Relaxed structures: Fm-3m Ag(100) on Fm-3m Li3Sb(100)

13 cells of Ag(100) on 5 of Li3Sb(100), with [05-1] along [01-3]; the film is strained by −0.9% and −0.9% in the plane and +1.2% along its normal. The learned potential PET-MAD placed the film on the substrate, for up to three pairs of terminations. DFT then relaxed up to 6 Å on each side of the interface, with the rest of the substrate held and the rest of the film rigid, and the same atoms of each slab alone.

The interface (Ag78Li105Sb35), relaxed in r2SCAN+rVV10:
218
Lattice="4.6144 9.2287 0 -9.2287 4.6144 0 0 0 48" pbc="T T F"
Li 0.005 2.277 6.945
Li -4.61 6.891 6.945
Li 0.005 6.891 6.945
Li -4.61 11.506 6.945
Li 0.005 11.506 6.945
Sb -2.305 2.324 8.326
Sb -6.919 6.938 8.326
Sb -2.305 6.938 8.326
Sb 2.309 6.938 8.326
Sb -2.305 11.552 8.326
Li -4.61 4.6 8.633
Li 0.004 4.6 8.633
Li -4.61 9.214 8.633
Li 0.004 9.214 8.633
Li -4.61 13.829 8.633
Li 0.002 2.304 10.02
Li -6.918 4.622 9.981
Li -2.304 4.622 9.981
Li 2.311 4.622 9.981
Li -4.612 6.919 10.02
Li 0.002 6.919 10.02
Li -2.304 9.237 9.981
Li 2.311 9.237 9.981
Li -4.612 11.533 10.02
Li 0.002 11.533 10.02
Sb -0.002 0 11.624
Li -2.305 2.307 11.601
Sb -4.617 4.614 11.624
Sb -0.002 4.614 11.624
Li -6.92 6.921 11.601
Li -2.305 6.921 11.601
Li 2.309 6.921 11.601
Sb -4.617 9.229 11.624
Sb -0.002 9.229 11.624
Li -2.305 11.536 11.601
Li -4.614 2.307 13.21
Li 0 2.307 13.21
Li -6.921 4.614 13.21
Li -2.307 4.614 13.21
Li 2.307 4.614 13.21
Li -4.614 6.921 13.21
Li 0 6.922 13.21
Li -2.307 9.229 13.21
Li 2.307 9.229 13.21
Li -4.614 11.536 13.21
Li 0 0 14.841
Sb -2.307 2.307 14.841
Li -4.614 4.614 14.841
Li 0 4.614 14.841
Sb -6.921 6.921 14.841
Sb -2.307 6.922 14.841
Sb 2.307 6.922 14.841
Li -4.614 9.229 14.841
Li 0 9.229 14.841
Sb -2.307 11.536 14.841
Li -4.614 2.307 16.473
Li 0 2.307 16.473
Li -6.921 4.614 16.473
Li -2.307 4.614 16.473
Li 2.307 4.614 16.473
Li -4.614 6.921 16.473
Li 0 6.922 16.473
Li -2.307 9.229 16.473
Li 2.307 9.229 16.473
Li -4.614 11.536 16.473
Sb 0 0 18.104
Li -2.307 2.307 18.104
Sb -4.614 4.614 18.104
Sb 0 4.614 18.104
Li -6.921 6.921 18.104
Li -2.307 6.922 18.104
Li 2.307 6.922 18.104
Sb -4.614 9.229 18.104
Sb 0 9.229 18.104
Li -2.307 11.536 18.104
Li -4.614 2.307 19.736
Li 0 2.307 19.736
Li -6.921 4.614 19.736
Li -2.307 4.614 19.736
Li 2.307 4.614 19.736
Li -4.614 6.921 19.736
Li 0 6.922 19.736
Li -2.307 9.229 19.736
Li 2.307 9.229 19.736
Li -4.614 11.536 19.736
Li 0 0 21.367
Sb -2.307 2.307 21.367
Li -4.614 4.614 21.367
Li 0 4.614 21.367
Sb -6.921 6.921 21.367
Sb -2.307 6.922 21.367
Sb 2.307 6.922 21.367
Li -4.614 9.229 21.367
Li 0 9.229 21.367
Sb -2.307 11.536 21.367
Li -4.614 2.307 22.998
Li 0 2.307 22.998
Li -6.921 4.614 22.998
Li -2.307 4.614 22.998
Li 2.307 4.614 22.998
Li -4.614 6.921 22.998
Li 0 6.922 22.998
Li -2.307 9.229 22.998
Li 2.307 9.229 22.998
Li -4.614 11.536 22.998
Li -2.282 6.91 24.403
Li 2.227 6.903 24.537
Li -2.25 2.38 24.638
Sb -4.566 4.63 24.573
Sb -0.019 4.701 24.596
Li -6.813 6.892 24.623
Sb -4.622 9.201 24.633
Sb -0.042 9.195 24.609
Li -2.387 11.461 24.625
Sb -4.611 13.832 24.611
Li 0.113 2.527 26.177
Li 0.008 11.509 26.222
Li -6.698 4.537 26.276
Li -2.397 4.744 26.344
Li -4.529 6.919 26.276
Li -0.083 6.912 26.323
Li -2.295 9.123 26.323
Li 2.177 9.21 26.261
Li -4.727 11.447 26.273
Li 2.254 4.644 26.376
Li 0.067 0.208 27.341
Sb -2.119 2.427 27.731
Sb -6.832 6.894 27.809
Sb -2.404 11.382 27.855
Sb 2.117 6.902 28.033
Li -4.474 9.097 28.323
Li -0.43 4.811 28.446
Sb -2.33 7.003 28.352
Li -0.096 8.724 28.526
Li -4.654 5.632 28.781
Li -4.519 2.592 28.896
Li 0.215 2.127 29.146
Li -7.136 4.444 29.128
Li 2.54 9.504 29.128
Li -4.798 11.929 29.101
Ag -1.598 2.642 30.742
Ag -2.852 5.125 30.69
Ag -0.408 6.54 30.666
Ag -4.233 7.632 30.737
Ag -1.788 9.01 30.67
Ag 1.008 4.107 30.806
Ag -6.721 6.322 30.757
Ag 2.064 7.824 30.834
Ag -5.691 10.035 30.791
Ag -3.062 11.471 30.801
Ag -0.003 0.117 30.865
Ag -5.299 3.783 30.982
Ag 0.644 10.357 30.95
Ag 0.492 2.134 32.802
Ag -0.933 4.605 32.791
Ag -2.313 7.073 32.832
Ag -3.725 9.536 32.81
Ag -5.144 11.993 32.832
Ag -3.369 3.178 32.889
Ag -7.296 4.265 32.866
Ag -4.779 5.721 32.855
Ag 1.553 5.978 32.874
Ag -6.218 8.151 32.851
Ag 0.127 8.426 32.858
Ag 2.652 9.874 32.852
Ag -1.266 10.949 32.908
Ag -0.017 0.152 34.898
Ag -1.431 2.63 34.89
Ag -5.341 3.707 34.906
Ag 1.04 4.042 34.904
Ag -2.853 5.122 34.902
Ag -6.768 6.195 34.89
Ag -0.376 6.518 34.916
Ag -4.273 7.613 34.91
Ag 2.121 7.945 34.893
Ag -1.794 9.013 34.911
Ag -5.695 10.082 34.91
Ag 0.703 10.431 34.912
Ag -3.217 11.508 34.901
Ag 0.515 2.099 36.968
Ag -3.389 3.163 36.968
Ag -7.294 4.228 36.968
Ag -0.905 4.583 36.968
Ag -4.809 5.648 36.968
Ag 1.58 6.003 36.968
Ag -2.324 7.068 36.968
Ag -6.229 8.133 36.968
Ag 0.16 8.488 36.968
Ag -3.744 9.553 36.968
Ag 2.645 9.907 36.968
Ag -1.26 10.972 36.968
Ag -5.164 12.037 36.968
Ag -0.02 0.145 39.041
Ag -1.44 2.629 39.041
Ag -5.344 3.694 39.041
Ag 1.045 4.049 39.041
Ag -2.86 5.114 39.041
Ag -6.764 6.179 39.041
Ag -0.375 6.534 39.041
Ag -4.279 7.599 39.041
Ag 2.11 7.954 39.041
Ag -1.795 9.018 39.041
Ag -5.699 10.083 39.041
Ag 0.69 10.438 39.041
Ag -3.215 11.503 39.041
Ag 0.511 2.098 41.075
Ag -3.393 3.163 41.075
Ag -7.298 4.228 41.075
Ag -0.909 4.582 41.075
Ag -4.813 5.647 41.075
Ag 1.576 6.002 41.075
Ag -2.328 7.067 41.075
Ag -6.233 8.132 41.075
Ag 0.156 8.487 41.075
Ag -3.748 9.552 41.075
Ag 2.641 9.907 41.075
Ag -1.264 10.972 41.075
Ag -5.168 12.036 41.075

The strained slab of Fm-3m Ag(100) alone (Ag78), relaxed in r2SCAN+rVV10:
78
Lattice="4.6144 9.2287 0 -9.2287 4.6144 0 0 0 24" pbc="T T F"
Ag -0.015 0.146 6.876
Ag -1.434 2.631 6.876
Ag -5.339 3.695 6.876
Ag 1.05 4.05 6.876
Ag -2.854 5.115 6.876
Ag -6.759 6.18 6.876
Ag -0.37 6.535 6.876
Ag -4.274 7.6 6.876
Ag 2.115 7.955 6.876
Ag -1.789 9.02 6.876
Ag -5.694 10.085 6.876
Ag 0.695 10.44 6.876
Ag -3.209 11.504 6.876
Ag 0.518 2.098 8.905
Ag -3.386 3.163 8.905
Ag -7.291 4.228 8.905
Ag -0.902 4.583 8.905
Ag -4.806 5.648 8.905
Ag 1.583 6.003 8.905
Ag -2.321 7.067 8.905
Ag -6.226 8.132 8.905
Ag 0.163 8.487 8.905
Ag -3.741 9.552 8.905
Ag 2.648 9.907 8.905
Ag -1.256 10.972 8.905
Ag -5.161 12.037 8.905
Ag -0.013 0.146 10.959
Ag -1.433 2.631 10.959
Ag -5.337 3.695 10.959
Ag 1.052 4.05 10.959
Ag -2.853 5.115 10.959
Ag -6.757 6.18 10.959
Ag -0.368 6.535 10.959
Ag -4.272 7.6 10.959
Ag 2.117 7.955 10.959
Ag -1.788 9.02 10.959
Ag -5.692 10.085 10.959
Ag 0.697 10.44 10.959
Ag -3.208 11.504 10.959
Ag 0.52 2.098 13.033
Ag -3.384 3.163 13.033
Ag -7.288 4.228 13.033
Ag -0.899 4.583 13.033
Ag -4.804 5.648 13.033
Ag 1.585 6.003 13.033
Ag -2.319 7.068 13.033
Ag -6.224 8.133 13.033
Ag 0.165 8.487 13.033
Ag -3.739 9.552 13.033
Ag 2.65 9.907 13.033
Ag -1.254 10.972 13.033
Ag -5.159 12.037 13.033
Ag -0.015 0.144 15.107
Ag -1.435 2.629 15.107
Ag -5.339 3.694 15.107
Ag 1.05 4.049 15.107
Ag -2.855 5.114 15.107
Ag -6.759 6.179 15.107
Ag -0.37 6.534 15.107
Ag -4.274 7.599 15.107
Ag 2.115 7.954 15.107
Ag -1.79 9.018 15.107
Ag -5.694 10.083 15.107
Ag 0.695 10.438 15.107
Ag -3.209 11.503 15.107
Ag 0.516 2.098 17.141
Ag -3.388 3.163 17.141
Ag -7.293 4.227 17.141
Ag -0.904 4.582 17.141
Ag -4.808 5.647 17.141
Ag 1.581 6.002 17.141
Ag -2.323 7.067 17.141
Ag -6.228 8.132 17.141
Ag 0.161 8.487 17.141
Ag -3.743 9.552 17.141
Ag 2.646 9.907 17.141
Ag -1.258 10.971 17.141
Ag -5.163 12.036 17.141
